Relaxed structures: I41/amd Sn(110) on I4/mmm TiH2(101)

5 cells of Sn(110) on 8 of TiH2(101), with [1-13] along [010]; the film is strained by +3.9% and −1.7% in the plane and −0.4% along its normal. The learned potential PET-MAD placed the film on the substrate, for up to three pairs of terminations. DFT then relaxed up to 6 Å on each side of the interface, with the rest of the substrate held and the rest of the film rigid, and the same atoms of each slab alone.

The interface (H64Sn30Ti32), relaxed in r2SCAN+rVV10:
126
Lattice="3.3196 5.4575 0 -8.9722 5.4575 0 0 0 34.56" pbc="T T F"
H 0.512 1.544 6.776
H -3.974 4.272 6.776
H -0.901 4.272 6.776
H 2.172 4.272 6.776
H -5.388 7.001 6.776
H -2.315 7.001 6.776
H 0.758 7.001 6.776
H -3.728 9.73 6.776
Ti -0.996 2.461 7.56
Ti -5.482 5.189 7.56
Ti -2.409 5.189 7.56
Ti 0.664 5.189 7.56
Ti -6.895 7.918 7.56
Ti -3.822 7.918 7.56
Ti -0.749 7.918 7.56
Ti -5.235 10.647 7.56
H -2.529 3.393 8.152
H 0.544 3.393 8.152
H -7.016 6.122 8.152
H -3.943 6.122 8.152
H -0.87 6.122 8.152
H 2.203 6.122 8.152
H -5.356 8.85 8.152
H -2.283 8.85 8.152
H -1.061 2.504 9.402
H -5.547 5.233 9.402
H -2.474 5.233 9.402
H 0.599 5.233 9.402
H -6.96 7.962 9.402
H -3.887 7.962 9.402
H -0.814 7.962 9.402
H -5.3 10.69 9.402
Ti -2.594 3.441 10.058
Ti 0.479 3.441 10.058
Ti -7.08 6.169 10.058
Ti -4.007 6.169 10.058
Ti -0.934 6.169 10.058
Ti 2.139 6.169 10.058
Ti -5.42 8.898 10.058
Ti -2.347 8.898 10.058
H 0.359 1.643 10.674
H -4.127 4.372 10.674
H -1.054 4.372 10.674
H 2.019 4.372 10.674
H -5.54 7.101 10.674
H -2.467 7.101 10.674
H 0.606 7.101 10.674
H -3.88 9.829 10.674
H -1.283 0.786 11.956
H -2.694 3.504 11.959
H 0.381 3.512 11.954
H -7.17 6.23 11.954
H -4.098 6.225 11.96
H -1.039 6.239 11.963
H -5.517 8.961 11.957
H -2.442 8.955 11.966
Ti 0.261 1.709 12.567
Ti -4.231 4.426 12.596
Ti -1.166 4.456 12.585
Ti 1.919 4.458 12.58
Ti -5.635 7.168 12.582
Ti -2.566 7.173 12.61
Ti 0.486 7.172 12.59
Ti -3.983 9.893 12.582
H -1.267 2.641 13.209
H -8.816 5.369 13.239
H -5.752 5.362 13.239
H -2.691 5.365 13.249
H 0.391 5.372 13.243
H -7.164 8.106 13.198
H -4.087 8.095 13.243
H -4.34 2.639 13.297
H 0.219 1.723 14.487
H -4.289 4.442 14.521
H -7.348 4.475 14.493
H -1.228 4.493 14.514
H 1.878 4.504 14.513
H -5.697 7.218 14.498
H -2.61 7.221 14.537
H 0.439 7.186 14.51
Ti -1.31 2.658 15.076
Ti -5.813 5.408 15.13
Ti -7.236 8.158 15.108
Ti -8.846 5.402 15.18
Ti -2.774 5.423 15.178
Ti 0.325 5.412 15.194
Ti -4.161 8.163 15.181
Ti -1.055 8.111 15.28
H -2.773 3.592 15.647
H 0.192 3.602 15.567
H -4.315 6.346 15.677
H -1.376 0.87 15.799
H -5.903 3.614 15.792
H -1.219 6.263 15.84
H -7.286 6.389 15.762
H -5.709 9.032 15.816
Sn 0.872 3.339 17.747
Sn -3.541 4.22 17.784
Sn -7.719 4.899 17.791
Sn 0.397 6.571 17.806
Sn -3.611 7.289 17.786
Sn -5.494 5.573 19.623
Sn -0.641 1.131 19.653
Sn -1.2 4.352 19.667
Sn -5.921 8.691 19.82
Sn -1.611 7.539 19.853
Sn 1.022 4.857 21.721
Sn -2.709 2.627 21.765
Sn -3.29 5.878 21.83
Sn -7.547 7.005 21.848
Sn -3.706 9.199 21.78
Sn -0.517 2.841 23.805
Sn -4.77 3.932 23.805
Sn -0.983 6.115 23.805
Sn -5.236 7.207 23.805
Sn -5.703 10.481 23.805
Sn 1.534 3.397 25.936
Sn -2.719 4.488 25.936
Sn -6.972 5.58 25.936
Sn 1.067 6.671 25.936
Sn -3.186 7.763 25.936
Sn -0.013 1.391 27.85
Sn -0.48 4.666 27.85
Sn -4.733 5.757 27.85
Sn -0.947 7.94 27.85
Sn -5.199 9.032 27.85

The strained slab of I41/amd Sn(110) alone (Sn30), relaxed in r2SCAN+rVV10:
30
Lattice="3.3196 5.4575 0 -8.9722 5.4575 0 0 0 24" pbc="T T F"
Sn 0.779 2.946 6.969
Sn -3.473 4.037 6.968
Sn -7.727 5.133 6.971
Sn 0.31 6.225 6.969
Sn -3.943 7.312 6.972
Sn -0.731 1.019 8.854
Sn -1.194 4.293 8.852
Sn -5.447 5.382 8.854
Sn -1.662 7.569 8.854
Sn -5.915 8.662 8.854
Sn -2.883 2.603 11.002
Sn 0.903 4.785 11.003
Sn -3.349 5.877 11.002
Sn -7.602 6.969 11.002
Sn -3.816 9.151 11.002
Sn -0.607 2.791 13.011
Sn -4.86 3.882 13.011
Sn -1.074 6.065 13.011
Sn -5.327 7.157 13.011
Sn -5.793 10.431 13.011
Sn 1.444 3.347 15.143
Sn -2.809 4.438 15.143
Sn -7.062 5.53 15.143
Sn 0.977 6.621 15.143
Sn -3.276 7.713 15.143
Sn -0.104 1.341 17.057
Sn -0.57 4.616 17.057
Sn -4.823 5.707 17.057
Sn -1.037 7.89 17.057
Sn -5.29 8.982 17.057
